Relaxed surfaces of Pd7B4 (C2/c)

Miller indices refer to the conventional cell with roughly a = 22.3 Å, b = 5.4 Å, c = 5.5 Å, beta = 125.2°. A slab's termination, or an adsorbate's site, needn't be the most stable one. Unless it was free, the lattice is the bulk crystal's, which may come from another functional.

A (11-1) slab with CO added as an adsorbate (B24COPd42), relaxed in r2SCAN with the first 33 atoms held:
68
Lattice="7.733 0 0 1.2145 9.4713 0 0 0 25.478" pbc="T T F"
Pd 6.866 7.268 6.108
Pd 8.148 4.42 6.535
Pd 7.137 0.187 6.558
Pd 1.736 1.63 6.903
B 2.505 8.961 6.994
B 6.373 8.99 7.088
Pd 1.878 6.943 7.16
Pd 4.412 8.161 7.338
B 3.733 6.12 7.535
B 7.601 6.077 7.576
Pd 3.104 4.121 7.663
Pd 5.596 5.325 7.926
Pd 4.349 1.286 7.966
B 5.005 3.34 8.022
B 1.138 3.278 8.054
B 2.435 0.433 8.436
B 6.301 0.449 8.41
Pd 6.863 2.477 8.353
Pd 7.005 7.796 8.785
Pd 1.826 9.056 9.105
Pd 8.288 4.966 9.225
Pd 1.91 2.135 9.654
Pd 3.161 6.232 9.673
Pd 4.474 3.398 10.104
Pd 4.517 8.752 10.157
Pd 5.794 0.603 10.495
Pd 5.85 5.925 10.806
B 2.637 7.942 10.784
B 6.476 7.953 10.814
Pd 7.14 3.053 11.249
Pd 8.44 7.103 11.159
B 3.875 5.059 11.252
B 7.728 5.065 11.269
B 1.328 2.273 11.694
B 5.18 2.282 11.72
Pd 1.917 4.286 11.722
Pd 0.629 0.234 11.841
Pd 3.207 1.403 12.144
B 3.805 8.844 12.166
B 7.64 8.86 12.198
Pd 3.268 6.728 12.487
Pd 5.76 8.061 12.834
Pd 4.587 3.949 12.875
Pd 5.904 1.112 13.291
Pd 7.15 5.206 13.346
Pd 0.735 2.44 13.745
Pd 8.44 7.732 13.884
Pd 3.292 8.97 14.216
B 2.733 6.869 14.565
B 6.591 6.901 14.556
Pd 2.177 4.848 14.659
Pd 3.489 2.027 14.946
B 4.059 4.023 14.961
B 7.917 4.076 15.006
Pd 4.676 6.082 15.074
B 1.469 1.242 15.217
Pd 5.96 3.232 15.32
B 5.322 1.223 15.415
Pd 7.164 0.377 15.741
Pd 5.84 8.656 15.667
B 3.9 7.87 16.003
B 7.763 7.853 15.99
Pd 7.302 5.732 16.107
Pd 1.942 7.169 16.425
Pd 0.952 2.767 16.496
Pd 2.148 0.259 16.879
C 1.386 1.819 18.244
O 1.343 1.802 19.392
